Relaxed structures: AgHg2GaS4

In AgHg2GaS4, every Ag atom was replaced by Na, Cu or Au. Each began in the structure of AgHg2GaS4, and the atoms and the lattice relaxed within its symmetry.

AgHg2GaS4 (I-42m), relaxed in LDA (GPAW):
{"group": "I-42m", "cell": {"a": 5.699, "c": 11.111}, "sites": [["Ag", "2a", 0, 0, 0], ["Ga", "2b", 0, 0, 0.5], ["Hg", "4d", 0, 0.5, 0.25], ["S", "8i", 0.2366, 0.2366, 0.6145]]}

AgHg2GaS4 (I-42m), relaxed in MS1 (VASP):
{"group": "I-42m", "cell": {"a": 5.85, "c": 11.199}, "sites": [["Ag", "2a", 0, 0, 0], ["Ga", "2b", 0, 0, 0.5], ["Hg", "4d", 0, 0.5, 0.25], ["S", "8i", 0.2308, 0.2308, 0.6148]]}

AgHg2GaS4 (I-42m), relaxed in r2SCAN+D3(BJ)+SOC (our DFT code):
{"group": "I-42m", "cell": {"a": 5.804, "c": 11.02}, "sites": [["Ag", "2a", 0, 0, 0], ["Ga", "2b", 0, 0, 0.5], ["Hg", "4d", 0, 0.5, 0.25], ["S", "8i", 0.2311, 0.2311, 0.615]]}

AgHg2GaS4 (I-42m), relaxed in r2SCAN0+SOC (our DFT code):
{"group": "I-42m", "cell": {"a": 5.826, "c": 10.99}, "sites": [["Ag", "2a", 0, 0, 0], ["Ga", "2b", 0, 0, 0.5], ["Hg", "4d", 0, 0.5, 0.25], ["S", "8i", 0.2288, 0.2288, 0.6162]]}

AgHg2GaS4 (I-42m), relaxed in BLYP (SIESTA):
{"group": "I-42m", "cell": {"a": 6.066, "c": 11.503}, "sites": [["Ag", "2a", 0, 0, 0], ["Ga", "2b", 0, 0, 0.5], ["Hg", "4d", 0, 0.5, 0.25], ["S", "8i", 0.2308, 0.2308, 0.6148]]}

NaHg2GaS4 (I-42m), relaxed in LDA (GPAW):
{"group": "I-42m", "cell": {"a": 6.009, "c": 10.385}, "sites": [["Ga", "2b", 0, 0, 0.5], ["Hg", "4d", 0, 0.5, 0.25], ["Na", "2a", 0, 0, 0], ["S", "8i", 0.2239, 0.2239, 0.6197]]}

NaHg2GaS4 (I-42m), relaxed in MS1 (VASP):
{"group": "I-42m", "cell": {"a": 6.105, "c": 10.63}, "sites": [["Ga", "2b", 0, 0, 0.5], ["Hg", "4d", 0, 0.5, 0.25], ["Na", "2a", 0, 0, 0], ["S", "8i", 0.2203, 0.2203, 0.6192]]}

NaHg2GaS4 (I-42m), relaxed in r2SCAN+D3(BJ)+SOC (our DFT code):
{"group": "I-42m", "cell": {"a": 6.085, "c": 10.32}, "sites": [["Ga", "2b", 0, 0, 0.5], ["Hg", "4d", 0, 0.5, 0.25], ["Na", "2a", 0, 0, 0], ["S", "8i", 0.2216, 0.2216, 0.6189]]}

NaHg2GaS4 (I-42m), relaxed in r2SCAN0+SOC (our DFT code):
{"group": "I-42m", "cell": {"a": 6.055, "c": 10.464}, "sites": [["Ga", "2b", 0, 0, 0.5], ["Hg", "4d", 0, 0.5, 0.25], ["Na", "2a", 0, 0, 0], ["S", "8i", 0.2204, 0.2204, 0.6199]]}

NaHg2GaS4 (I-42m), relaxed in BLYP (SIESTA):
{"group": "I-42m", "cell": {"a": 6.264, "c": 11.049}, "sites": [["Ga", "2b", 0, 0, 0.5], ["Hg", "4d", 0, 0.5, 0.25], ["Na", "2a", 0, 0, 0], ["S", "8i", 0.2226, 0.2226, 0.6178]]}

CuHg2GaS4 (I-42m), relaxed in LDA (GPAW):
{"group": "I-42m", "cell": {"a": 5.46, "c": 11.319}, "sites": [["Cu", "2a", 0, 0, 0], ["Ga", "2b", 0, 0, 0.5], ["Hg", "4d", 0, 0.5, 0.25], ["S", "8i", 0.2465, 0.2465, 0.1076]]}

CuHg2GaS4 (I-42m), relaxed in MS1 (VASP):
{"group": "I-42m", "cell": {"a": 5.566, "c": 11.492}, "sites": [["Cu", "2a", 0, 0, 0], ["Ga", "2b", 0, 0, 0.5], ["Hg", "4d", 0, 0.5, 0.25], ["S", "8i", 0.2494, 0.2494, 0.6072]]}

CuHg2GaS4 (I-42m), relaxed in r2SCAN+D3(BJ)+SOC (our DFT code):
{"group": "I-42m", "cell": {"a": 5.505, "c": 11.392}, "sites": [["Cu", "2a", 0, 0, 0], ["Ga", "2b", 0, 0, 0.5], ["Hg", "4d", 0, 0.5, 0.25], ["S", "8i", 0.2498, 0.2498, 0.6073]]}

CuHg2GaS4 (I-42m), relaxed in r2SCAN0+SOC (our DFT code):
{"group": "I-42m", "cell": {"a": 5.566, "c": 11.25}, "sites": [["Cu", "2a", 0, 0, 0], ["Ga", "2b", 0, 0, 0.5], ["Hg", "4d", 0, 0.5, 0.25], ["S", "8i", 0.2454, 0.2454, 0.609]]}

CuHg2GaS4 (I-42m), relaxed in BLYP (SIESTA):
{"group": "I-42m", "cell": {"a": 5.779, "c": 11.807}, "sites": [["Cu", "2a", 0, 0, 0], ["Ga", "2b", 0, 0, 0.5], ["Hg", "4d", 0, 0.5, 0.25], ["S", "8i", 0.2493, 0.2493, 0.6076]]}

AuHg2GaS4 (I-42m), relaxed in PBEsol (our DFT code):
{"group": "I-42m", "cell": {"a": 5.7, "c": 11.316}, "sites": [["Au", "2a", 0, 0, 0], ["Ga", "2b", 0, 0, 0.5], ["Hg", "4d", 0, 0.5, 0.25], ["S", "8i", 0.2371, 0.2371, 0.6133]]}

AuHg2GaS4 (I-42m), relaxed in LDA (GPAW):
{"group": "I-42m", "cell": {"a": 5.665, "c": 11.242}, "sites": [["Au", "2a", 0, 0, 0], ["Ga", "2b", 0, 0, 0.5], ["Hg", "4d", 0, 0.5, 0.25], ["S", "8i", 0.2379, 0.2379, 0.6142]]}

AuHg2GaS4 (I-42m), relaxed in MS1 (VASP):
{"group": "I-42m", "cell": {"a": 5.759, "c": 11.406}, "sites": [["Au", "2a", 0, 0, 0], ["Ga", "2b", 0, 0, 0.5], ["Hg", "4d", 0, 0.5, 0.25], ["S", "8i", 0.236, 0.236, 0.6127]]}

AuHg2GaS4 (I-42m), relaxed in r2SCAN+D3(BJ)+SOC (our DFT code):
{"group": "I-42m", "cell": {"a": 5.713, "c": 11.26}, "sites": [["Au", "2a", 0, 0, 0], ["Ga", "2b", 0, 0, 0.5], ["Hg", "4d", 0, 0.5, 0.25], ["S", "8i", 0.235, 0.235, 0.6135]]}

AuHg2GaS4 (I-42m), relaxed in r2SCAN0+SOC (our DFT code):
{"group": "I-42m", "cell": {"a": 5.728, "c": 11.2}, "sites": [["Au", "2a", 0, 0, 0], ["Ga", "2b", 0, 0, 0.5], ["Hg", "4d", 0, 0.5, 0.25], ["S", "8i", 0.2329, 0.2329, 0.6145]]}

AuHg2GaS4 (I-42m), relaxed in BLYP (SIESTA):
{"group": "I-42m", "cell": {"a": 6.035, "c": 11.585}, "sites": [["Au", "2a", 0, 0, 0], ["Ga", "2b", 0, 0, 0.5], ["Hg", "4d", 0, 0.5, 0.25], ["S", "8i", 0.233, 0.233, 0.6143]]}

NaHg2GaS4 (I-42m), held on the lattice of AgHg2GaS4, relaxed in r2SCAN (our DFT code):
{"group": "I-42m", "cell": {"a": 5.841, "c": 11.127}, "sites": [["Ga", "2b", 0, 0, 0.5], ["Hg", "4d", 0, 0.5, 0.25], ["Na", "2a", 0, 0, 0], ["S", "8i", 0.2236, 0.2236, 0.6178]]}

NaHg2GaS4 (I-42m), held on the lattice of AgHg2GaS4, relaxed in PBEsol (our DFT code):
{"group": "I-42m", "cell": {"a": 5.755, "c": 11.156}, "sites": [["Ga", "2b", 0, 0, 0.5], ["Hg", "4d", 0, 0.5, 0.25], ["Na", "2a", 0, 0, 0], ["S", "8i", 0.2249, 0.2249, 0.6189]]}

NaHg2GaS4 (I-42m), held on the lattice of AgHg2GaS4, relaxed in LDA (GPAW):
{"group": "I-42m", "cell": {"a": 5.699, "c": 11.111}, "sites": [["Ga", "2b", 0, 0, 0.5], ["Hg", "4d", 0, 0.5, 0.25], ["Na", "2a", 0, 0, 0], ["S", "8i", 0.2274, 0.2274, 0.6189]]}

NaHg2GaS4 (I-42m), held on the lattice of AgHg2GaS4, relaxed in MS1 (VASP):
{"group": "I-42m", "cell": {"a": 5.85, "c": 11.199}, "sites": [["Ga", "2b", 0, 0, 0.5], ["Hg", "4d", 0, 0.5, 0.25], ["Na", "2a", 0, 0, 0], ["S", "8i", 0.2233, 0.2233, 0.6183]]}

NaHg2GaS4 (I-42m), held on the lattice of AgHg2GaS4, relaxed in r2SCAN+D3(BJ)+SOC (our DFT code):
{"group": "I-42m", "cell": {"a": 5.804, "c": 11.02}, "sites": [["Ga", "2b", 0, 0, 0.5], ["Hg", "4d", 0, 0.5, 0.25], ["Na", "2a", 0, 0, 0], ["S", "8i", 0.2246, 0.2246, 0.6181]]}

NaHg2GaS4 (I-42m), held on the lattice of AgHg2GaS4, relaxed in r2SCAN0+SOC (our DFT code):
{"group": "I-42m", "cell": {"a": 5.826, "c": 10.991}, "sites": [["Ga", "2b", 0, 0, 0.5], ["Hg", "4d", 0, 0.5, 0.25], ["Na", "2a", 0, 0, 0], ["S", "8i", 0.2232, 0.2232, 0.619]]}

NaHg2GaS4 (I-42m), held on the lattice of AgHg2GaS4, relaxed in BLYP (SIESTA):
{"group": "I-42m", "cell": {"a": 6.066, "c": 11.503}, "sites": [["Ga", "2b", 0, 0, 0.5], ["Hg", "4d", 0, 0.5, 0.25], ["Na", "2a", 0, 0, 0], ["S", "8i", 0.2249, 0.2249, 0.6173]]}
